Relaxed structures from a DFT study of an O vacancy holding one H in amorphous In-Ga-Zn oxide (In:Ga:Zn = 1:2:1)

They can include metastable forms and reference structures, such as a clean host or a free molecule. Learned potentials proposed many of the starting structures, and made any amorphous part.

A periodic cell (Ga36HIn18O98Zn18, charge -1), relaxed in HSE06:
171
Lattice="12.8074 0 0 0 12.8074 0 0 0 12.8074" pbc="T T T"
O 10.232 0.07 0.118
O 11.631 10.279 0.14
O 8.698 2.519 0.372
Ga 1.255 5.697 0.376
Ga 8.493 12.19 0.503
In 4.678 6.125 0.648
O 4.044 8.344 0.62
Zn 5.794 9.376 0.585
O 6.867 6.572 0.652
O 8.709 10.336 0.701
O 2.681 1.912 0.839
Ga 11.057 5.764 0.762
O 5.652 11.357 0.783
O 0.6 12.663 0.78
O 11.253 7.621 1.023
O 5.744 1.615 1.268
O 1.134 9.218 1.264
Zn 11.895 1.239 1.388
O 12.679 5.306 1.539
O 2.637 6.122 1.503
In 4.28 3.008 1.667
O 9.615 5.096 1.708
Ga 2.048 0.516 1.827
Ga 9.265 3.265 1.95
In 12.577 10.824 1.943
Zn 8.092 6.283 2.02
O 5.271 4.767 2.131
O 7.938 12.738 2.143
O 6.602 9.031 2.31
In 2.64 8.028 2.425
Ga 8.31 9.608 2.351
O 10.823 2.495 2.541
In 5.793 12.573 2.542
O 11.333 12.469 2.714
O 3.493 12.626 2.725
Ga 10.95 7.896 2.822
O 9.075 7.923 2.888
O 0.763 1.327 2.98
O 8.046 3.036 3.283
O 11.453 9.564 3.304
Zn 9.473 12.579 3.315
Zn 0.4 5.688 3.368
O 3.34 9.74 3.394
O 3.303 2.804 3.525
O 4.52 7.205 3.601
O 0.988 11.534 3.58
Ga 5.529 5.588 3.71
O 8.955 10.617 3.804
O 7.372 5.82 3.87
Ga 1.536 2.68 3.981
In 5.26 9.168 3.97
Ga 2.795 11.397 3.959
O 0.229 3.929 4.128
O 11.628 6.722 4.091
Ga 12.507 12.789 4.137
O 5.846 1.126 4.197
Ga 11.421 3.019 4.187
O 6.098 11.098 4.182
O 1.666 6.899 4.291
Ga 7.516 1.757 4.538
Zn 8.172 7.4 4.675
Zn 8.287 4.314 4.773
Ga 10.638 10.07 4.935
O 8.966 0.697 4.954
O 10.236 4.197 5.015
O 11.904 1.477 5.138
Zn 3.361 6.376 5.094
In 4.05 1.645 5.161
O 4.655 4.928 5.157
Ga 7.665 10.496 5.209
O 6.904 8.681 5.3
O 3.603 12.302 5.414
O 11.506 11.649 5.454
O 1.898 1.996 5.634
Ga 10.85 5.824 5.569
O 7.255 3.048 5.921
O 1.534 9.474 5.916
O 9.455 6.906 6.031
In 0.444 7.607 5.97
O 11.758 9.065 6.113
O 9.207 9.753 6.14
O 4.541 9.548 6.22
Zn 5.207 11.451 6.174
In 10.489 0.592 6.519
O 1.03 12.114 6.521
Ga 0.077 10.533 6.615
O 7.07 11.512 6.616
O 12.292 5.754 6.669
Ga 0.82 1.134 6.849
In 5.632 4.289 6.933
O 3.849 7.174 6.868
O 4.518 2.538 6.96
O 6.763 6.04 6.985
Ga 2.897 8.901 7.024
In 5.881 8.017 7.112
Zn 2.792 12.093 7.245
Ga 9.347 8.313 7.265
O 9.613 2.144 7.715
Zn 7.679 2.235 7.687
O 1.552 7.543 7.835
O 12.151 1.178 7.86
O 1.835 4.694 7.916
Zn 2.954 3.122 7.989
O 9.757 12.065 7.958
O 2.185 1.249 8.132
Ga 8 11.631 8.183
O 4.495 12.207 8.217
Ga 0.077 4.99 8.3
Ga 2.995 6.154 8.261
O 7.775 7.955 8.299
O 2.684 10.121 8.423
Ga 7.875 5.892 8.466
O 12.649 10.333 8.549
O 4.506 5.044 8.587
O 7.189 3.877 8.662
O 9.68 5.451 8.674
O 10.424 8.338 8.687
Zn 10.276 3.582 8.79
O 7.521 0.582 8.883
O 5.255 9.034 8.946
Zn 9.564 0.793 9.229
Ga 4.242 10.721 9.34
O 12.167 3.547 9.477
O 12.441 6.172 9.569
Ga 11.207 9.715 9.558
In 3.504 0.849 9.657
Zn 12.632 1.289 9.724
Ga 1.264 10.669 9.725
In 7.197 9.711 9.803
O 3.485 2.935 9.999
O 2.941 6.825 9.993
In 1.003 7.559 10.125
In 10.491 6.75 10.22
O 2.66 11.817 10.226
Zn 6.454 0.133 10.397
Ga 7.831 3.867 10.428
O 7.648 5.73 10.39
O 9.35 2.893 10.503
O 10.885 0.721 10.581
In 4.853 4.404 10.59
In 4.484 8.024 10.725
O 10.11 10.673 10.691
O 5.496 11.176 10.683
O 11.76 8.46 10.891
O 0.09 11.784 10.867
O 1.393 1.306 10.979
O 1.388 9.402 11.071
H 3.747 9.588 11.085
O 4.785 0.792 11.32
Ga 12.134 3.957 11.351
O 5.269 6.273 11.425
O 6.479 3.217 11.456
O 6.515 8.676 11.508
O 9.122 7.667 11.574
Ga 11.195 11.858 11.623
In 2.432 2.876 11.847
O 10.972 5.315 11.802
Ga 7.374 6.999 11.759
Ga 10.036 1.825 11.948
O 1.045 4.38 11.893
Ga 1.485 12.476 11.875
O 7.608 0.358 11.992
O 0.836 7.154 12.225
Zn 9.843 9.32 12.239
Ga 4.631 11.985 12.224
O 11.626 2.579 12.516
O 3.938 4.171 12.596
Ga 12.635 8.657 12.632
Zn 2.611 9.63 12.669
Ga 6.935 1.945 12.758
O 2.895 11.615 12.793

A periodic cell (Ga36In18O99Zn18), relaxed in r2SCAN:
171
Lattice="12.8074 0 0 0 12.8074 0 0 0 12.8074" pbc="T T T"
Ga 12.579 8.345 0.132
O 10.125 0.167 0.153
O 4.175 8.507 0.222
O 8.538 2.641 0.334
Ga 1.624 5.514 0.33
Zn 5.976 9.525 0.41
O 11.474 9.845 0.484
Ga 8.37 12.282 0.533
O 5.603 11.447 0.648
O 2.634 1.857 0.743
O 7.017 6.593 0.707
O 8.557 10.42 0.714
O 0.38 12.573 0.733
In 4.762 6.41 0.816
Ga 11.279 5.451 0.868
O 5.597 1.705 1.191
O 11.401 7.291 1.221
Zn 11.78 1.134 1.357
O 1.13 9.181 1.363
O 0.183 5.046 1.502
Ga 1.996 0.369 1.6
In 4.112 3.116 1.607
O 2.75 6.309 1.639
O 9.753 4.987 1.817
Ga 9.206 3.2 1.943
O 5.308 4.772 2.04
Zn 8.274 6.252 2.022
In 12.505 10.775 1.987
O 7.864 0.07 2.166
O 6.593 8.986 2.179
Ga 8.291 9.575 2.357
In 5.695 12.647 2.428
O 10.738 2.363 2.53
O 3.449 12.599 2.607
In 2.409 8.031 2.702
O 11.264 12.368 2.782
O 0.745 1.222 2.872
Ga 10.98 7.807 2.929
O 9.117 7.916 2.904
O 7.979 2.997 3.263
Zn 9.413 12.59 3.318
Zn 0.469 5.571 3.356
O 3.361 9.734 3.354
O 3.234 2.868 3.497
O 11.598 9.427 3.474
O 4.601 7.148 3.569
O 0.969 11.463 3.609
Ga 5.621 5.524 3.66
O 9.023 10.608 3.743
Ga 1.479 2.556 3.916
O 7.457 5.806 3.85
In 5.315 9.114 3.866
Ga 2.784 11.408 3.873
O 6.183 11.066 3.993
Ga 11.373 2.966 4.146
O 0.198 3.834 4.144
O 11.713 6.596 4.118
Ga 12.527 12.776 4.107
O 5.782 1.069 4.208
O 1.685 6.808 4.391
Ga 7.463 1.712 4.504
Zn 8.307 4.273 4.729
Zn 8.245 7.32 4.784
O 8.895 0.642 4.997
O 10.224 4.147 5.027
Ga 10.739 10.075 4.978
O 11.837 1.42 5.061
O 4.744 4.834 5.103
Zn 3.444 6.269 5.068
Ga 7.766 10.458 5.148
In 4.034 1.752 5.168
O 7.001 8.69 5.204
O 3.606 12.301 5.32
O 1.886 1.8 5.545
Ga 10.9 5.748 5.584
O 11.678 11.583 5.573
Zn 5.28 11.498 5.722
O 7.211 3.067 5.841
O 1.526 9.399 5.929
O 9.623 6.971 6.072
In 0.48 7.535 6.113
O 4.616 9.546 6.07
O 9.297 9.845 6.142
O 11.698 8.964 6.36
In 10.51 0.615 6.515
O 7.003 11.445 6.497
O 12.329 5.704 6.708
Ga 0.155 10.504 6.739
O 3.931 7.121 6.793
O 1.232 12.017 6.781
In 5.686 4.342 6.947
O 6.848 6.132 6.93
Ga 3.021 8.846 6.936
Ga 0.979 1.031 6.951
O 4.529 2.565 6.997
In 6.007 8.075 7.05
Zn 3.069 11.81 7.154
Ga 9.825 8.451 7.252
O 9.665 2.284 7.631
Zn 7.72 2.388 7.57
O 12.175 1.106 7.774
O 1.708 7.598 7.932
O 1.86 4.761 7.969
Ga 7.828 11.987 7.981
O 9.628 12.194 7.988
Zn 3.061 3.255 8.13
O 8.026 8.073 8.217
O 2.078 1.564 8.319
Ga 0.097 4.966 8.343
Ga 3.062 6.209 8.27
O 3.091 10.147 8.277
O 4.663 12.243 8.25
Ga 7.992 6.049 8.411
O 7.298 4.046 8.534
O 4.473 4.952 8.588
O 9.797 5.649 8.654
O 0.124 10.178 8.653
O 7.422 0.855 8.772
Zn 10.161 3.754 8.755
O 5.309 8.763 8.887
O 10.389 8.714 8.983
Ga 5.014 10.595 9.085
Zn 9.43 1.034 9.173
O 12.063 3.577 9.43
O 7.029 11.023 9.398
In 3.557 0.772 9.526
O 12.489 6.248 9.537
Ga 1.764 10.453 9.527
Zn 12.559 1.491 9.574
Ga 11.575 9.882 9.939
In 8.167 9.295 9.987
O 3.119 6.659 10.11
O 2.155 12.105 10.143
O 3.496 2.86 10.184
O 7.686 5.848 10.338
In 10.608 6.857 10.274
In 1.149 7.435 10.297
Zn 6.603 0.04 10.36
O 9.175 3.02 10.443
Ga 7.611 3.976 10.373
O 10.715 0.887 10.54
In 4.491 4.652 10.724
In 4.476 8.238 10.831
O 9.908 10.615 10.78
O 2.062 9.24 10.875
O 4.549 10.449 10.868
O 12.437 11.37 11.043
O 4.871 0.446 11.106
O 12.024 8.437 11.059
O 0.783 1.333 11.169
Ga 12.051 3.997 11.309
O 6.264 3.351 11.435
O 9.104 7.874 11.443
O 6.646 8.738 11.454
Ga 10.826 12.095 11.482
O 5.328 6.359 11.564
O 0.977 4.422 11.676
Ga 1.099 12.37 11.707
In 2.162 2.75 11.776
O 10.988 5.414 11.845
Ga 7.284 6.985 11.763
Ga 9.866 2.016 11.922
O 7.601 0.474 11.958
Ga 4.377 11.809 12.134
O 1.038 7.092 12.377
Zn 9.836 9.36 12.469
O 11.414 2.771 12.574
Ga 6.789 2.049 12.688
O 3.399 4.441 12.705
Zn 2.527 9.627 12.792
O 2.625 11.674 12.786

A periodic cell (Ga36HIn18O98Zn18, charge +1), relaxed in r2SCAN:
171
Lattice="12.8074 0 0 0 12.8074 0 0 0 12.8074" pbc="T T T"
Ga 4.277 12.768 0.015
Ga 12.557 8.371 0.091
O 2.643 11.738 0.064
O 10.211 0.175 0.218
O 4.112 8.614 0.208
Ga 1.598 5.516 0.281
Zn 5.855 9.703 0.328
O 8.529 2.716 0.426
O 11.441 9.858 0.439
O 2.887 1.467 0.501
Ga 8.441 12.337 0.575
O 8.588 10.492 0.7
O 5.538 11.587 0.716
O 7.007 6.618 0.765
O 0.334 12.594 0.75
Ga 11.272 5.461 0.871
O 5.484 1.505 1.038
In 4.834 6.462 0.968
O 11.475 7.292 1.236
O 1.119 9.241 1.304
Zn 11.764 1.125 1.451
In 4.104 3.049 1.524
O 0.192 5.032 1.477
O 2.771 6.33 1.546
Ga 1.934 0.284 1.698
O 9.778 5.025 1.883
Ga 9.205 3.25 2.036
O 5.357 4.641 1.991
O 6.595 9.093 2.038
In 12.455 10.788 1.96
Zn 8.295 6.313 2.093
O 7.909 0.091 2.223
Ga 8.323 9.583 2.296
O 10.713 2.346 2.605
In 2.341 8.057 2.594
O 3.496 12.546 2.601
In 5.808 12.548 2.582
O 9.134 7.971 2.78
O 0.778 1.266 2.859
Ga 10.961 7.813 2.915
O 11.315 12.367 2.876
O 7.927 3.025 3.318
Zn 0.433 5.578 3.321
O 3.235 2.821 3.392
O 4.728 7.027 3.378
Zn 9.463 12.622 3.364
O 11.577 9.442 3.459
O 3.38 9.612 3.514
O 1.041 11.482 3.483
Ga 5.692 5.348 3.628
In 5.388 8.992 3.715
O 8.955 10.618 3.76
Ga 1.477 2.615 3.893
O 7.489 5.759 3.907
Ga 2.841 11.357 3.889
O 6.072 10.951 4.024
O 0.164 3.853 4.128
O 11.722 6.628 4.136
O 5.817 1.077 4.239
Ga 11.385 2.897 4.219
O 1.718 6.812 4.304
Ga 12.584 12.649 4.259
Ga 7.502 1.713 4.589
Zn 8.343 4.217 4.827
Ga 10.591 10.089 4.881
O 9.081 0.84 4.954
Zn 3.503 6.306 4.967
In 4.035 1.794 5.136
O 10.254 4.1 5.106
O 4.734 4.806 5.08
O 11.98 1.389 5.168
Ga 7.682 10.382 5.171
Zn 7.925 7.035 5.306
O 6.845 8.638 5.288
O 3.598 12.352 5.303
O 1.915 2.041 5.582
Ga 10.921 5.73 5.579
O 11.527 11.536 5.561
Zn 5.31 11.653 5.756
O 1.505 9.396 5.92
O 7.228 3.017 5.957
In 0.508 7.52 6.026
O 9.646 6.928 6.145
O 9.222 9.737 6.126
O 7.171 11.868 6.154
O 11.713 8.948 6.306
O 1.036 12.144 6.297
In 10.476 0.612 6.585
O 4.718 9.776 6.569
O 12.369 5.717 6.691
O 3.899 7.197 6.7
Ga 0.115 10.534 6.666
Ga 0.843 1.139 6.801
O 6.901 6.08 6.856
O 4.515 2.58 6.987
In 5.673 4.322 6.953
Ga 2.946 8.902 7.041
Zn 2.845 12.17 7.126
Ga 10.058 8.449 7.159
In 5.926 8.019 7.275
Zn 7.616 2.288 7.745
O 12.164 1.134 7.823
O 9.565 2.181 7.766
O 1.722 7.596 7.949
Ga 7.76 11.924 7.865
Zn 2.939 3.088 8.025
O 1.851 4.684 7.992
O 9.576 12.117 7.985
O 2.249 1.193 8.069
O 2.812 10.421 8.149
O 4.66 12.308 8.12
Ga 3.037 6.176 8.256
Ga 0.072 4.967 8.352
Ga 4.891 10.496 8.373
Ga 7.909 5.982 8.534
O 7.67 7.869 8.514
O 6.825 10.487 8.541
O 7.211 4.017 8.626
O 4.549 5.097 8.581
O 0.039 10.302 8.597
O 9.717 5.589 8.729
Zn 10.079 3.693 8.821
O 7.351 0.648 8.914
O 10.28 8.688 8.935
O 4.747 8.727 8.992
Zn 9.339 0.852 9.274
O 12.014 3.588 9.435
O 12.421 6.28 9.494
In 3.676 0.705 9.556
Zn 12.408 1.491 9.639
Ga 1.652 10.555 9.571
Ga 11.488 9.892 9.854
In 7.919 9.38 10.008
O 3.424 2.81 10.079
O 2.98 6.479 10.15
In 10.516 6.879 10.266
In 1.094 7.455 10.269
O 2.257 12.113 10.256
O 9.111 2.978 10.512
Ga 7.559 3.939 10.478
O 7.635 5.784 10.484
O 10.694 0.856 10.587
Zn 6.693 12.529 10.601
In 4.422 4.614 10.7
O 10.001 10.671 10.75
O 2.196 9.256 10.805
In 4.286 8.057 10.902
H 7.391 11.071 10.917
O 12.016 8.473 10.987
O 4.931 0.303 11.137
O 12.561 11.366 11.058
O 0.738 1.34 11.157
Ga 11.988 4.035 11.306
O 8.972 7.963 11.41
O 6.393 8.711 11.438
O 6.176 3.321 11.502
O 0.932 4.422 11.643
Ga 10.945 12.077 11.551
In 2.107 2.73 11.734
O 5.21 6.275 11.684
O 10.958 5.478 11.85
Ga 7.203 7.012 11.805
Ga 1.147 12.42 11.763
O 7.737 0.597 12.022
Ga 9.828 2.001 11.981
O 1.014 7.117 12.345
Zn 9.79 9.423 12.393
O 11.367 2.824 12.58
Ga 6.832 2.083 12.735
O 3.284 4.256 12.722
Zn 2.555 9.791 12.771

A periodic cell (Ga36HIn18O98Zn18, charge +1), relaxed in HSE06:
171
Lattice="12.8074 0 0 0 12.8074 0 0 0 12.8074" pbc="T T T"
Ga 4.27 12.767 0.02
Ga 12.56 8.357 0.097
O 2.636 11.743 0.055
O 10.217 0.198 0.189
O 4.102 8.613 0.193
Ga 1.601 5.518 0.289
Zn 5.828 9.698 0.341
O 8.532 2.692 0.411
O 2.88 1.467 0.512
O 11.457 9.834 0.457
Ga 8.456 12.348 0.564
O 8.619 10.508 0.703
O 5.513 11.585 0.735
O 6.987 6.597 0.763
O 0.339 12.582 0.77
Ga 11.275 5.452 0.857
O 5.479 1.511 1.028
In 4.822 6.432 0.959
O 11.491 7.275 1.238
O 1.129 9.229 1.318
Zn 11.734 1.058 1.48
In 4.106 3.038 1.539
O 0.195 5.033 1.471
O 2.775 6.351 1.544
Ga 1.935 0.284 1.7
O 9.768 5.014 1.844
Ga 9.213 3.241 2.012
O 5.332 4.641 2.012
O 6.612 9.098 2.031
In 12.466 10.767 1.967
Zn 8.293 6.313 2.089
O 7.909 0.077 2.212
Ga 8.338 9.589 2.283
O 10.729 2.356 2.583
In 2.35 8.062 2.6
O 3.482 12.529 2.6
In 5.814 12.54 2.58
O 9.143 7.974 2.74
O 0.782 1.232 2.889
Ga 10.962 7.812 2.899
O 11.3 12.341 2.874
O 7.949 3.013 3.304
Zn 0.435 5.572 3.322
O 3.24 2.789 3.399
O 4.734 7.04 3.385
Zn 9.44 12.6 3.384
O 11.569 9.435 3.454
O 3.392 9.607 3.514
O 1.028 11.457 3.51
Ga 5.691 5.366 3.634
In 5.404 8.992 3.692
O 8.956 10.603 3.763
Ga 1.485 2.588 3.906
O 7.489 5.76 3.915
Ga 2.834 11.348 3.888
O 6.079 10.942 4.012
O 0.185 3.837 4.114
O 11.714 6.622 4.115
O 5.818 1.074 4.222
Ga 11.399 2.901 4.199
Ga 12.575 12.652 4.242
O 1.718 6.829 4.304
Ga 7.496 1.719 4.578
Zn 8.359 4.207 4.805
Ga 10.612 10.092 4.882
O 9.058 0.828 4.964
Zn 3.512 6.335 4.977
O 11.956 1.384 5.144
In 4.037 1.764 5.136
O 10.273 4.109 5.08
O 4.745 4.842 5.09
Ga 7.696 10.358 5.172
Zn 7.908 7.026 5.336
O 6.835 8.637 5.291
O 3.606 12.335 5.302
O 1.92 2.006 5.583
Ga 10.928 5.738 5.561
O 11.553 11.533 5.559
Zn 5.308 11.598 5.743
O 7.228 3.027 5.94
O 1.518 9.393 5.939
In 0.525 7.526 6.03
O 9.649 6.921 6.146
O 9.244 9.72 6.114
O 7.163 11.819 6.162
O 11.734 8.944 6.295
O 1.055 12.134 6.353
In 10.484 0.645 6.577
O 4.722 9.772 6.603
O 12.366 5.739 6.682
O 3.902 7.203 6.73
Ga 0.128 10.533 6.671
Ga 0.869 1.125 6.829
In 5.672 4.33 6.947
O 6.879 6.1 6.888
O 4.521 2.595 6.951
Ga 10.089 8.441 7.145
Ga 2.941 8.896 7.069
Zn 2.866 12.158 7.139
In 5.913 8.03 7.29
Zn 7.621 2.305 7.733
O 12.171 1.169 7.809
O 9.569 2.207 7.753
O 1.715 7.585 7.942
Ga 7.768 11.929 7.859
Zn 2.973 3.103 8.041
O 1.847 4.686 7.977
O 9.579 12.148 7.952
O 2.265 1.219 8.088
O 2.817 10.403 8.175
O 4.636 12.307 8.155
Ga 0.079 4.987 8.335
Ga 3.03 6.166 8.259
Ga 4.886 10.502 8.398
O 7.643 7.892 8.531
O 7.202 4.026 8.617
O 4.516 5.046 8.583
Ga 7.891 6.007 8.555
O 0.036 10.303 8.602
O 6.813 10.537 8.594
Zn 10.071 3.716 8.825
O 9.692 5.612 8.755
O 7.359 0.651 8.899
O 10.316 8.669 8.914
O 4.767 8.739 9.025
Zn 9.34 0.872 9.249
O 12.014 3.618 9.415
O 12.43 6.28 9.499
In 3.65 0.698 9.583
Zn 12.411 1.523 9.637
Ga 1.643 10.553 9.579
Ga 11.489 9.883 9.847
In 7.853 9.374 10.036
O 3.42 2.803 10.116
O 2.978 6.491 10.137
In 10.522 6.905 10.256
In 1.093 7.45 10.278
O 2.235 12.113 10.254
O 9.094 2.99 10.499
Ga 7.542 3.941 10.464
O 7.589 5.785 10.486
O 10.692 0.884 10.568
Zn 6.685 12.524 10.582
In 4.416 4.597 10.707
O 10.023 10.687 10.734
O 2.176 9.25 10.804
In 4.277 8.042 10.911
O 12.016 8.474 10.989
H 7.417 11.046 10.962
O 4.916 0.278 11.138
O 12.562 11.382 11.07
O 0.747 1.346 11.161
Ga 12.005 4.096 11.271
O 8.959 7.98 11.393
O 6.176 3.313 11.493
O 6.372 8.686 11.457
Ga 10.947 12.105 11.516
O 0.949 4.433 11.638
O 5.174 6.254 11.691
In 2.097 2.735 11.758
O 10.975 5.523 11.835
Ga 7.203 7.01 11.815
Ga 1.143 12.426 11.77
O 7.711 0.574 12.021
Ga 9.85 2.043 11.959
O 1.019 7.116 12.344
Zn 9.807 9.449 12.369
O 11.365 2.894 12.53
Ga 6.83 2.069 12.719
O 3.272 4.242 12.754
Zn 2.544 9.791 12.765

A periodic cell (Ga36HIn18O98Zn18, charge +1), relaxed in r2SCAN:
171
Lattice="12.8074 0 0 0 12.8074 0 0 0 12.8074" pbc="T T T"
O 10.116 0.206 0.144
Ga 12.586 8.338 0.111
O 4.165 8.616 0.174
Ga 4.164 0.006 0.301
Ga 1.631 5.491 0.293
O 8.514 2.639 0.357
Zn 5.875 9.707 0.376
O 11.414 9.783 0.497
Ga 8.385 12.322 0.545
O 2.807 1.513 0.569
O 7.022 6.644 0.75
O 8.503 10.472 0.701
O 0.276 12.595 0.724
O 5.507 11.601 0.778
Ga 11.306 5.419 0.871
O 5.421 1.545 0.959
In 4.841 6.536 0.957
Zn 11.691 1.148 1.346
O 11.534 7.237 1.26
O 1.126 9.245 1.282
O 0.224 4.974 1.484
In 4.081 3.099 1.563
O 2.786 6.33 1.562
Ga 1.795 0.345 1.72
O 9.763 4.993 1.817
In 12.445 10.777 1.945
Ga 9.188 3.226 1.96
O 5.345 4.69 1.978
Zn 8.314 6.305 2.058
O 6.527 9.109 2.133
O 7.909 0.118 2.192
Ga 8.271 9.562 2.33
O 10.702 2.364 2.549
O 3.462 12.598 2.463
In 2.33 8.052 2.597
In 5.871 12.493 2.643
O 9.151 7.964 2.728
O 0.671 1.347 2.846
O 11.248 12.364 2.793
Ga 10.975 7.829 2.899
O 7.937 2.997 3.258
Zn 0.442 5.589 3.317
O 3.371 9.691 3.306
O 3.213 2.814 3.428
O 4.691 7.061 3.437
O 1.035 11.608 3.432
Zn 9.419 12.559 3.369
O 11.629 9.434 3.477
Ga 5.659 5.397 3.62
O 8.989 10.584 3.757
Ga 2.843 11.386 3.776
Ga 1.462 2.613 3.935
O 7.475 5.755 3.853
In 5.313 9.041 3.864
Ga 11.382 2.957 4.146
O 11.714 6.628 4.123
O 6.17 10.997 4.11
Ga 12.497 12.752 4.129
O 5.794 1.106 4.186
O 0.181 3.878 4.178
O 1.699 6.825 4.313
Ga 7.476 1.727 4.538
Zn 8.339 4.227 4.74
O 8.893 0.65 5.014
O 10.235 4.13 5.035
Zn 3.464 6.264 4.972
Ga 10.702 10.053 4.954
O 11.85 1.415 5.075
O 4.732 4.787 5.066
In 4.026 1.731 5.151
Zn 7.96 6.998 5.241
O 6.964 8.621 5.234
Ga 7.758 10.37 5.194
O 3.63 12.284 5.221
O 1.892 1.822 5.534
O 11.662 11.559 5.529
Ga 10.907 5.742 5.563
O 7.208 3.061 5.872
O 1.479 9.402 5.89
Zn 5.242 11.424 5.866
In 0.459 7.528 6.047
O 4.556 9.506 6.05
O 9.638 6.935 6.13
O 9.295 9.825 6.162
O 11.673 8.948 6.361
In 10.475 0.641 6.53
O 7.006 11.387 6.535
O 12.33 5.711 6.693
O 3.9 7.074 6.736
Ga 0.119 10.505 6.717
O 1.17 12.056 6.677
Ga 0.923 1.069 6.917
In 5.662 4.327 6.93
O 6.865 6.132 6.856
Ga 2.964 8.814 6.912
O 4.504 2.54 6.987
Zn 2.99 11.797 7.044
In 5.931 8.09 7.097
Ga 9.87 8.442 7.251
Zn 7.651 2.364 7.633
O 9.602 2.287 7.655
O 12.131 1.115 7.763
O 1.701 7.594 7.906
O 1.836 4.746 7.956
Ga 7.823 11.958 8.011
O 9.618 12.206 7.995
Zn 3.043 3.253 8.112
O 4.587 12.241 8.146
Ga 3.038 6.183 8.236
O 7.96 8.047 8.222
O 2.994 10.174 8.199
O 1.959 1.627 8.335
Ga 0.075 4.976 8.331
Ga 7.957 6.068 8.439
O 7.26 4.078 8.533
O 4.456 4.923 8.581
O 0.07 10.21 8.635
O 9.748 5.653 8.721
O 7.367 0.818 8.829
Zn 10.118 3.761 8.758
O 5.161 8.726 8.905
O 10.338 8.723 9.005
Zn 9.389 1.026 9.19
Ga 4.816 10.572 9.2
In 3.503 0.752 9.409
O 12.027 3.591 9.412
O 7.059 10.983 9.429
Zn 12.553 1.524 9.547
O 12.473 6.263 9.522
Ga 1.712 10.463 9.496
Ga 11.543 9.904 9.943
In 8.158 9.277 9.976
O 3.08 6.564 10.1
O 2.131 12.108 10.112
O 3.554 2.752 10.205
In 10.601 6.875 10.292
In 1.147 7.441 10.281
Ga 7.566 4.012 10.377
O 7.564 5.884 10.352
Zn 6.624 12.671 10.422
O 10.698 0.923 10.54
O 9.125 3.051 10.46
In 4.447 4.644 10.74
In 4.404 8.156 10.837
O 2.19 9.243 10.814
O 9.918 10.645 10.791
O 12.056 8.458 11.036
H 4.493 11.928 10.99
O 12.446 11.367 11.066
O 4.706 0.084 11.168
O 0.726 1.331 11.174
Ga 12.033 4.029 11.28
O 6.228 3.343 11.434
O 9.052 7.892 11.449
O 6.551 8.788 11.441
Ga 10.838 12.13 11.472
O 0.971 4.407 11.622
In 2.126 2.708 11.739
O 5.246 6.336 11.668
Ga 1.1 12.386 11.71
Ga 7.226 7.037 11.793
Ga 9.86 2.064 11.911
O 10.991 5.446 11.85
O 7.551 0.468 11.974
O 1.046 7.08 12.351
Zn 9.772 9.394 12.468
O 11.385 2.833 12.58
Ga 6.806 2.07 12.67
O 3.297 4.278 12.723
Zn 2.593 9.782 12.759
O 2.593 11.736 12.783
